Relaxed structures from a DFT study of S substituting for Al at the coincidence interface of Al-terminated θ-CuAl2(001) with TiN(001)

They can include metastable forms and reference structures, such as a clean host or a free molecule. Learned potentials proposed many of the starting structures, and made any amorphous part.

A periodic cell (Al47Cu24N32STi32), relaxed in r2SCAN with the first 28 atoms held:
136
Lattice="6.0007 6.0007 0 -6.0007 6.0007 0 0 0 23.5933" pbc="T T T"
N 0.002 0.001 19.098
Ti 1.493 1.511 19.114
N -2.999 3.001 19.098
N 0.002 3.002 19.076
N 3.002 3.002 19.098
Ti -4.49 4.511 19.114
Ti -1.49 4.492 19.114
Ti 1.511 4.511 19.114
N -2.999 6.002 19.076
N 0.002 6.002 19.098
N 3.002 6.002 19.076
Ti -1.508 7.493 19.114
Ti 1.493 7.511 19.114
Ti 4.493 7.493 19.114
N 0.002 9.002 19.076
Ti -1.49 10.494 19.114
Cu 0.002 0.001 21.013
Cu -2.999 3.001 21.013
Cu 3.002 3.002 21.013
Cu 0.002 6.002 21.013
Al 0.997 2.007 22.212
Al -0.994 3.996 22.212
Al -3.994 5.007 22.212
Al 2.007 5.007 22.212
Al -2.004 6.997 22.212
Al 3.997 6.997 22.212
Al 0.997 8.007 22.212
Al -0.994 9.998 22.212
Al -0.95 2.04 1.016
Al 0.958 3.95 1.013
Al -2.037 5.036 1.019
Al 3.966 5.035 1.012
Al -3.948 6.954 1.01
Al 2.048 6.957 1.014
Al -0.947 8.039 1.005
Al 0.958 9.951 1.006
Cu -2.995 2.995 2.234
Cu -5.99 5.996 2.216
Cu 0.007 5.992 2.233
Cu -2.994 8.991 2.218
Al 0.97 2.027 3.403
Al -0.957 3.957 3.423
Al -3.959 5.024 3.406
Al 2.042 5.022 3.406
Al -2.028 6.954 3.403
Al 3.976 6.961 3.403
Al 0.966 8.031 3.414
Al -0.942 9.947 3.381
Cu 0.01 5.989 4.642
Cu -2.98 8.985 4.617
Cu 3.009 8.989 4.642
Cu 0.013 11.983 4.617
Al 3.929 5.07 5.734
Al -0.946 2.023 5.82
Al 0.976 3.943 5.821
Al -2.025 5.018 5.844
Al -3.951 6.95 5.798
Al 2.055 6.943 5.819
Al -0.925 8.028 5.802
Al 0.968 9.929 5.8
Cu -2.975 8.993 7.038
Cu 0.001 11.973 7.037
Cu 0.023 5.976 7.072
Cu 3.021 8.975 7.071
Al -0.911 9.909 7.932
Al 0.949 2.044 8.096
Al -3.917 5.053 8.096
Al -2.057 6.913 8.097
Al -0.932 3.928 8.181
Al 2.085 5.031 8.181
Al 3.968 6.917 8.18
Al 1.121 7.877 8.246
Cu 0.037 0.048 9.529
Cu 2.945 2.955 9.527
Cu -2.979 3.009 9.583
Cu -0.014 5.974 9.585
S -0.603 9.617 10.193
Al -4.305 4.682 10.743
Al 1.844 7.15 10.717
Al -1.689 7.3 10.744
Al 1.492 1.503 10.816
Al -1.391 1.578 10.789
Al 1.416 4.382 10.79
Al -1.478 4.472 10.826
N -1.506 7.523 12.678
N 1.482 7.514 12.661
N 1.474 10.501 12.679
N 1.492 1.503 12.775
N -1.503 4.498 12.773
N 1.5 4.496 12.754
N 4.483 4.514 12.837
Ti 0.019 6.045 12.822
N 4.5 7.496 12.753
Ti 2.952 8.976 12.823
Ti 0.009 2.986 12.868
Ti 3.047 3.051 12.876
Ti 3.06 5.937 12.852
Ti -3.026 6.022 12.872
Ti 5.944 5.95 12.877
Ti -0.072 9.068 12.85
Ti 1.498 7.498 14.844
N -0.003 0.003 14.904
Ti -1.513 1.523 14.872
Ti 1.491 1.509 14.889
N -0.006 3.005 14.91
N 2.994 3.002 14.904
Ti -4.478 4.504 14.857
Ti -1.502 4.501 14.867
Ti 1.474 4.511 14.873
Ti 4.49 4.505 14.947
N -3.003 6.001 14.912
N -0.004 6.004 14.886
N 2.987 6.011 14.895
Ti -1.506 7.476 14.857
N -0.004 9.002 14.87
N 2.995 9.004 14.886
N 1.496 1.505 17.043
Ti 0.002 3 17.007
N -4.5 4.503 17.033
N -1.502 4.502 17.035
N 1.499 4.507 17.04
Ti -3.004 6.004 17
Ti 0.001 6.013 17.006
Ti 2.999 6.002 17.006
N -1.502 7.502 17.032
N 1.495 7.507 17.025
N 4.494 7.502 17.041
Ti -2.996 9.002 17.008
Ti -0.006 9.009 16.993
Ti 2.987 9 17.005
Ti 0 11.998 17.008
N 4.499 4.503 17.062
Cu 0.003 0.002 23.415
Cu -2.996 2.999 23.423
Cu 3.001 3.001 23.415
Cu 0.003 5.998 23.423

A periodic cell (Al47Cu24N32STi32), relaxed in r2SCAN with the first 28 atoms held:
136
Lattice="6.0007 6.0007 0 -6.0007 6.0007 0 0 0 23.5933" pbc="T T T"
N 0.002 0.001 19.098
Ti 1.493 1.511 19.114
N -2.999 3.001 19.098
N 0.002 3.002 19.076
N 3.002 3.002 19.098
Ti -4.49 4.511 19.114
Ti -1.49 4.492 19.114
Ti 1.511 4.511 19.114
N -2.999 6.002 19.076
N 0.002 6.002 19.098
N 3.002 6.002 19.076
Ti -1.508 7.493 19.114
Ti 1.493 7.511 19.114
Ti 4.493 7.493 19.114
N 0.002 9.002 19.076
Ti -1.49 10.494 19.114
Cu 0.002 0.001 21.013
Cu -2.999 3.001 21.013
Cu 3.002 3.002 21.013
Cu 0.002 6.002 21.013
Al 0.997 2.007 22.212
Al -0.994 3.996 22.212
Al -3.994 5.007 22.212
Al 2.007 5.007 22.212
Al -2.004 6.997 22.212
Al 3.997 6.997 22.212
Al 0.997 8.007 22.212
Al -0.994 9.998 22.212
Al -0.964 2.042 1.029
Al 0.958 3.969 1.028
Al -2.043 5.042 1.026
Al 3.953 5.049 1.02
Al -3.957 6.963 1.029
Al 2.042 6.963 1.024
Al -0.96 8.042 1.033
Al 0.957 9.966 1.032
Cu -0.003 0.008 2.248
Cu 2.997 3.006 2.248
Cu -3.007 3.008 2.251
Cu -0.004 6.006 2.253
Al 0.956 2.045 3.428
Al -0.977 3.977 3.442
Al -3.972 5.045 3.442
Al 2.043 5.053 3.433
Al -2.042 6.976 3.442
Al 3.949 6.964 3.433
Al 0.955 8.047 3.436
Al -0.988 9.995 3.44
Cu 2.989 3.015 4.66
Cu 0.002 6.017 4.665
Cu 5.987 6.012 4.659
Cu 2.985 9.002 4.662
Al -0.958 2.068 5.809
Al 0.936 3.958 5.812
Al -2.067 5.069 5.843
Al -0.974 8.06 5.848
Al 0.942 9.977 5.845
Al 3.96 5.041 5.889
Al 2.06 6.946 5.853
Al -3.988 6.99 5.862
Cu -3.017 3.031 7.087
Cu 2.988 3.035 7.095
Cu -0.027 6.019 7.086
Cu 5.969 6.017 7.093
Al 0.906 2.093 8.202
Al -0.976 3.978 8.222
Al 1.905 4.978 8.217
Al -3.976 5.084 8.199
Al -2.084 6.977 8.2
Al 4.014 7.091 8.207
Al 0.944 8.056 8.156
Al -0.903 9.908 8.227
Cu -0.008 0.023 9.599
Cu 2.976 3.007 9.6
Cu -0.029 6.031 9.598
Cu 2.965 9.027 9.596
S 3.607 5.403 9.964
Al -1.081 2 10.635
Al 0.998 4.078 10.638
Al -1.772 4.767 10.765
Al -4.33 7.327 10.788
Al -1.468 7.6 10.814
Al 1.255 7.742 10.784
Al 1.396 10.464 10.814
N -1.49 1.503 12.607
N 1.495 4.488 12.607
N -1.52 4.518 12.735
N 1.515 7.484 12.688
Ti 3.019 3.079 12.836
N 4.499 4.5 12.79
Ti 3.066 5.936 12.804
Ti 0.045 5.98 12.813
Ti 5.919 5.98 12.836
N -4.496 7.493 12.75
N -1.506 7.509 12.771
Ti 3.02 8.951 12.813
N 1.49 10.504 12.771
Ti 0.019 2.977 12.891
Ti -3.026 6.023 12.88
Ti -0.074 9.072 12.855
Ti -1.501 1.524 14.838
Ti 1.475 4.501 14.84
N 2.997 6.002 14.841
Ti 1.489 7.509 14.839
N 0 0.003 14.887
N -0.002 3.002 14.917
N 2.997 3.001 14.887
Ti -4.492 4.491 14.866
Ti -1.518 4.519 14.855
N -3.001 5.999 14.916
N 0 6 14.879
Ti -4.484 7.485 14.876
Ti -1.492 7.491 14.866
N 0.006 8.994 14.897
N 2.999 9.001 14.878
Ti -1.493 10.492 14.923
N 1.498 1.503 17.037
Ti 0.004 2.998 16.994
Ti 2.994 3.012 17.003
N -4.499 4.501 17.036
N -1.498 4.499 17.032
N 1.504 4.505 17.026
Ti -3.003 6.003 17.005
Ti 0.016 5.996 16.997
Ti 3.008 5.995 16.984
Ti 5.991 6.008 17.003
N -1.5 7.5 17.036
N 1.501 7.501 17.022
N 4.497 7.498 17.026
Ti -0.001 9.003 17.004
Ti 3.004 8.986 16.997
N -1.499 10.501 17.05
Cu 0.002 0.003 23.431
Cu -3.003 3.004 23.431
Cu 3 3 23.431
Cu -0.001 6.005 23.431

A slab (Al47Cu24N32STi32), relaxed in r2SCAN with the first 28 atoms held:
136
Lattice="6.0007 6.0007 0 -6.0007 6.0007 0 0 0 34.26" pbc="T T F"
N 0.001 3.001 12.831
N -2.999 6.002 12.831
N 3.002 6.001 12.831
N 0.001 9.002 12.831
N 0.001 0.001 12.852
Ti 1.492 1.51 12.868
N -2.999 3.001 12.852
N 3.002 3.001 12.852
Ti -4.491 4.51 12.868
Ti -1.49 4.492 12.868
Ti 1.51 4.51 12.868
N 0.001 6.001 12.852
Ti -1.508 7.493 12.868
Ti 1.492 7.511 12.868
Ti 4.493 7.492 12.868
Ti -1.49 10.493 12.868
Cu 0.001 0.001 14.768
Cu -2.999 3.001 14.768
Cu 3.002 3.001 14.768
Cu 0.001 6.001 14.768
Al 0.996 2.006 15.966
Al -0.994 3.996 15.966
Al -3.994 5.006 15.966
Al 2.007 5.006 15.966
Al -2.004 6.997 15.966
Al 3.997 6.996 15.966
Al 0.996 8.007 15.966
Al -0.994 9.997 15.966
N -1.499 1.501 6.492
N 1.501 1.501 6.493
N -4.499 4.501 6.492
N -1.498 4.501 6.493
N 1.502 4.501 6.492
N 4.502 4.501 6.494
N -1.499 7.502 6.492
N 1.502 7.502 6.493
Ti 0.002 0.001 6.656
Ti -2.999 3.001 6.655
Ti 0.001 3.001 6.654
Ti 3.002 3.001 6.656
Ti -2.999 6.001 6.654
Ti 0.001 6.002 6.655
Ti 3.002 6.002 6.654
Ti 0.002 9.002 6.654
N 0.001 0.001 8.643
N -2.999 3.001 8.643
N 0.001 3.001 8.63
N 3.002 3.001 8.643
N -2.999 6.001 8.63
N 0.001 6.001 8.643
N 3.002 6.001 8.63
N 0.001 9.002 8.63
Ti -1.499 1.501 8.662
Ti 1.502 1.502 8.662
Ti -4.498 4.502 8.662
Ti -1.499 4.501 8.661
Ti 1.502 4.502 8.662
Ti -1.499 7.5 8.662
Ti 1.501 7.503 8.661
Ti -1.499 10.501 8.662
Ti 0.001 3.001 10.744
Ti -2.999 6.001 10.744
Ti 3.001 6.002 10.744
Ti 0.001 9.002 10.744
Ti 0.001 0 10.751
N 1.5 1.502 10.803
Ti -2.999 3.001 10.753
Ti 3.002 3.001 10.751
N -4.498 4.503 10.803
N -1.497 4.5 10.802
N 1.503 4.503 10.803
Ti 0.001 6.002 10.752
N -1.5 7.5 10.803
N 1.5 7.503 10.802
N 4.5 7.5 10.803
N -1.497 10.5 10.803
Cu -0.001 0 17.173
Cu -2.999 3.001 17.17
Cu 0 5.999 17.175
Cu -2.998 9.001 17.18
Al 2.039 6.963 18.349
Al 0.952 9.957 18.349
Al -0.954 2.043 18.351
Al 0.955 3.953 18.361
Al -2.048 5.047 18.353
Al 3.955 5.042 18.358
Al -3.958 6.959 18.363
Al -0.95 8.046 18.357
Cu -2.999 3.002 19.558
Cu -0.003 5.999 19.565
Cu 5.995 5.999 19.566
Cu -2.997 9 19.579
Al -0.955 3.96 20.737
Al -3.975 5.037 20.733
Al 3.953 6.958 20.728
Al 0.96 8.033 20.739
Al 0.961 2.036 20.75
Al 2.03 5.032 20.755
Al -2.043 6.961 20.753
Al -0.963 9.962 20.755
Cu 2.996 8.999 21.93
Cu 2.998 3 21.973
Cu -0.003 6.002 21.953
Cu 5.984 6.004 21.954
Al -0.966 2.036 23.141
Al -2.049 5.058 23.121
Al -3.979 6.971 23.15
Al 0.923 9.952 23.114
Al 0.977 3.977 23.177
Al 3.955 5.022 23.186
Al 2.055 6.928 23.153
Al -0.972 8.047 23.165
Cu 2.982 8.991 24.287
Cu 2.995 2.997 24.391
Cu 0.007 5.998 24.353
Cu 5.975 5.989 24.354
Al -0.983 3.948 25.443
Al -3.959 5.073 25.439
Al 0.914 2.046 25.473
Al -2.032 6.943 25.52
Al 0.873 8.097 25.451
Al 2.034 5.038 25.64
Al 3.924 6.958 25.568
Al -1.123 10.089 25.713
Cu 2.917 9.019 26.674
Cu -0.02 0.099 26.803
Cu 0.019 5.984 26.84
Cu 2.887 2.934 26.862
Al 0.604 3.643 27.707
Al 0.91 10.023 27.725
Al -2.022 4.926 27.794
Al -3.876 6.797 27.767
Al -0.938 8.11 27.757
Al 1.785 7.252 27.985
Al -1.374 1.826 28.115
S 3.231 6.876 29.606

A slab (Al47Cu24N32STi32), relaxed in r2SCAN with the first 28 atoms held:
136
Lattice="6.0007 6.0007 0 -6.0007 6.0007 0 0 0 34.26" pbc="T T F"
N 0.001 3.001 12.831
N -2.999 6.002 12.831
N 3.002 6.001 12.831
N 0.001 9.002 12.831
N 0.001 0.001 12.852
Ti 1.492 1.51 12.868
N -2.999 3.001 12.852
N 3.002 3.001 12.852
Ti -4.491 4.51 12.868
Ti -1.49 4.492 12.868
Ti 1.51 4.51 12.868
N 0.001 6.001 12.852
Ti -1.508 7.493 12.868
Ti 1.492 7.511 12.868
Ti 4.493 7.492 12.868
Ti -1.49 10.493 12.868
Cu 0.001 0.001 14.768
Cu -2.999 3.001 14.768
Cu 3.002 3.001 14.768
Cu 0.001 6.001 14.768
Al 0.996 2.006 15.966
Al -0.994 3.996 15.966
Al -3.994 5.006 15.966
Al 2.007 5.006 15.966
Al -2.004 6.997 15.966
Al 3.997 6.996 15.966
Al 0.996 8.007 15.966
Al -0.994 9.997 15.966
N -1.499 1.501 6.492
N 1.501 1.501 6.494
N -4.499 4.501 6.492
N -1.498 4.501 6.494
N 1.502 4.501 6.492
N 4.502 4.501 6.494
N -1.499 7.502 6.492
N 1.501 7.502 6.493
Ti 0.001 0.001 6.656
Ti -2.999 3.001 6.655
Ti 0.001 3.001 6.654
Ti 3.002 3.001 6.656
Ti -2.999 6.001 6.654
Ti 0.001 6.001 6.655
Ti 3.002 6.001 6.654
Ti 0.001 9.002 6.654
N 0.001 0.001 8.643
N -2.999 3.001 8.643
N 0.001 3.001 8.63
N 3.002 3.001 8.643
N -2.999 6.001 8.63
N 0.001 6.001 8.643
N 3.002 6.001 8.631
N 0.001 9.002 8.63
Ti -1.499 1.5 8.662
Ti 1.501 1.501 8.662
Ti -4.498 4.502 8.662
Ti -1.499 4.5 8.661
Ti 1.501 4.502 8.663
Ti -1.499 7.5 8.662
Ti 1.502 7.502 8.661
Ti -1.499 10.501 8.662
Ti 0.001 3.001 10.745
Ti -2.999 6.001 10.745
Ti 3.002 6.001 10.745
Ti 0.002 9.002 10.744
Ti 0.001 0 10.751
N 1.5 1.502 10.803
Ti -2.999 3.002 10.752
Ti 3.002 3.001 10.751
N -4.498 4.503 10.803
N -1.497 4.5 10.802
N 1.503 4.503 10.803
Ti 0.001 6.001 10.752
N -1.5 7.5 10.803
N 1.5 7.503 10.803
N 4.5 7.5 10.803
N -1.497 10.5 10.803
Cu -0.001 0.001 17.175
Cu -3 3.001 17.174
Cu 3.001 3.002 17.174
Cu 0.002 6.001 17.174
Al -0.956 2.048 18.356
Al 0.951 3.956 18.357
Al -2.048 5.048 18.353
Al 3.955 5.045 18.356
Al -3.96 6.962 18.36
Al 2.038 6.966 18.361
Al -0.952 8.048 18.353
Al 0.951 9.958 18.354
Cu -0.003 0.003 19.57
Cu -3.002 3.009 19.568
Cu 3.001 3.005 19.57
Cu -0.007 6.004 19.568
Al 0.957 2.047 20.744
Al -0.962 3.965 20.748
Al -3.971 5.044 20.744
Al 2.031 5.044 20.741
Al -2.043 6.972 20.744
Al 3.956 6.969 20.741
Al 0.954 8.046 20.751
Al -0.965 9.971 20.751
Cu -0.007 0.012 21.958
Cu -3.009 3.009 21.956
Cu 2.993 3.009 21.959
Cu -0.01 6.01 21.957
Al -0.98 2.046 23.146
Al 0.958 3.981 23.147
Al -2.052 5.052 23.132
Al -3.983 6.987 23.143
Al -0.96 8.076 23.147
Al 0.925 9.964 23.144
Al 3.96 5.043 23.167
Al 2.049 6.953 23.165
Cu -0.003 6.026 24.348
Cu 2.975 9.007 24.348
Cu 2.988 3.024 24.358
Cu 5.979 6.016 24.355
Al -3.962 5.088 25.446
Al -2.084 6.965 25.449
Al 0.901 2.099 25.49
Al -0.995 3.995 25.499
Al 2.046 5.093 25.535
Al 3.909 6.954 25.529
Al 0.845 8.155 25.481
Al -1.119 10.122 25.736
Cu -0.033 0.115 26.797
Cu 2.884 3.033 26.799
Cu -0.022 6.083 26.792
Cu 2.917 9.029 26.788
Al -1 2.165 27.747
Al 0.824 3.982 27.738
Al -2.075 5.078 27.757
Al -3.949 6.948 27.756
Al -1.167 8.04 27.779
Al 0.96 10.171 27.778
Al 1.638 7.371 28.007
S 0.262 8.743 29.44

A slab (Al47Cu24N32STi32), relaxed in r2SCAN with the first 28 atoms held:
136
Lattice="6.0007 6.0007 0 -6.0007 6.0007 0 0 0 34.26" pbc="T T F"
N 0.001 3.001 12.831
N -2.999 6.002 12.831
N 3.002 6.001 12.831
N 0.001 9.002 12.831
N 0.001 0.001 12.852
Ti 1.492 1.51 12.868
N -2.999 3.001 12.852
N 3.002 3.001 12.852
Ti -4.491 4.51 12.868
Ti -1.49 4.492 12.868
Ti 1.51 4.51 12.868
N 0.001 6.001 12.852
Ti -1.508 7.493 12.868
Ti 1.492 7.511 12.868
Ti 4.493 7.492 12.868
Ti -1.49 10.493 12.868
Cu 0.001 0.001 14.768
Cu -2.999 3.001 14.768
Cu 3.002 3.001 14.768
Cu 0.001 6.001 14.768
Al 0.996 2.006 15.966
Al -0.994 3.996 15.966
Al -3.994 5.006 15.966
Al 2.007 5.006 15.966
Al -2.004 6.997 15.966
Al 3.997 6.996 15.966
Al 0.996 8.007 15.966
Al -0.994 9.997 15.966
S 0 9.009 3.952
Ti 0 9.003 6.076
N -4.491 4.51 6.546
N -1.505 4.507 6.5
N 1.506 4.507 6.499
N 4.492 4.51 6.547
N -4.496 7.496 6.5
N -1.509 7.494 6.546
N 1.508 7.494 6.546
N 4.495 7.496 6.498
Ti 0 3.002 6.645
Ti -3 6.001 6.646
Ti 0.001 6.009 6.642
Ti 3.001 6.001 6.646
Ti -2.994 9.003 6.643
Ti 2.995 9.001 6.642
Ti -0.001 11.996 6.642
N 0 0 8.633
N -3 3.001 8.634
N 0 3.001 8.622
N 3.001 3.001 8.634
N -3 6.002 8.617
N 0.001 6.003 8.633
N 3.001 6.002 8.617
N 0 9.002 8.646
Ti -1.505 4.507 8.653
Ti 1.504 4.508 8.654
Ti -4.496 7.495 8.654
Ti -1.454 7.546 8.653
Ti 1.456 7.546 8.653
Ti 4.497 7.496 8.654
Ti -1.455 10.458 8.654
Ti 1.455 10.458 8.653
Ti 0.001 3.001 10.738
Ti 3.003 3.003 10.74
Ti -2.999 6.002 10.747
Ti 0.003 6.004 10.741
Ti 3.001 6.001 10.748
Ti 6 5.999 10.74
Ti 3 9 10.741
N 1.5 1.502 10.801
N -4.499 4.501 10.801
N -1.498 4.5 10.8
N 1.503 4.503 10.801
N -1.5 7.502 10.801
N 1.498 7.505 10.802
N 4.499 7.5 10.801
Ti 0.001 9.002 10.8
N -1.496 10.498 10.802
Cu 0.001 0 17.173
Cu -2.999 3 17.175
Cu 3.002 3.001 17.173
Cu 0.002 6 17.176
Al -0.952 2.045 18.358
Al 0.954 3.954 18.357
Al -2.046 5.045 18.356
Al 3.96 5.04 18.358
Al -3.955 6.958 18.356
Al 2.044 6.959 18.36
Al -0.951 8.045 18.357
Al 0.953 9.955 18.356
Cu -2.999 3.002 19.568
Cu -5.999 6 19.566
Cu -0.001 5.999 19.568
Cu -2.999 8.999 19.568
Al 0.968 2.033 20.747
Al -0.955 3.957 20.748
Al -3.964 5.034 20.745
Al 2.036 5.035 20.744
Al -2.036 6.962 20.747
Al 3.964 6.963 20.741
Al -0.954 9.958 20.739
Al 0.964 8.035 20.759
Cu -2.995 3 21.955
Cu -0.003 5.996 21.957
Cu -2.996 8.999 21.954
Cu 0.003 11.997 21.953
Al -0.957 2.035 23.142
Al 0.966 3.959 23.146
Al 3.97 5.031 23.148
Al -2.035 5.034 23.166
Al -3.955 6.955 23.154
Al 2.045 6.954 23.153
Al -0.947 8.044 23.155
Al 0.956 9.945 23.151
Cu 0.004 11.988 24.347
Cu 0.018 5.995 24.36
Cu -2.987 8.996 24.35
Cu 3.005 8.985 24.356
Al 0.94 2.055 25.501
Al -0.957 3.955 25.532
Al -3.948 5.041 25.504
Al 2.077 5.036 25.49
Al -2.04 6.949 25.506
Al 3.966 6.923 25.481
Al 0.936 8.065 25.528
Al -1.013 10.011 25.621
Cu 0.015 0.029 26.79
Cu 2.966 2.982 26.793
Cu 0.02 6.022 26.829
Cu 2.977 8.99 26.822
Al 2.283 6.731 27.662
Al -0.942 2.071 27.773
Al 0.909 3.915 27.764
Al -2.066 5.07 27.784
Al -3.93 6.925 27.786
Al -0.943 8.1 27.762
Al 0.897 9.939 27.757
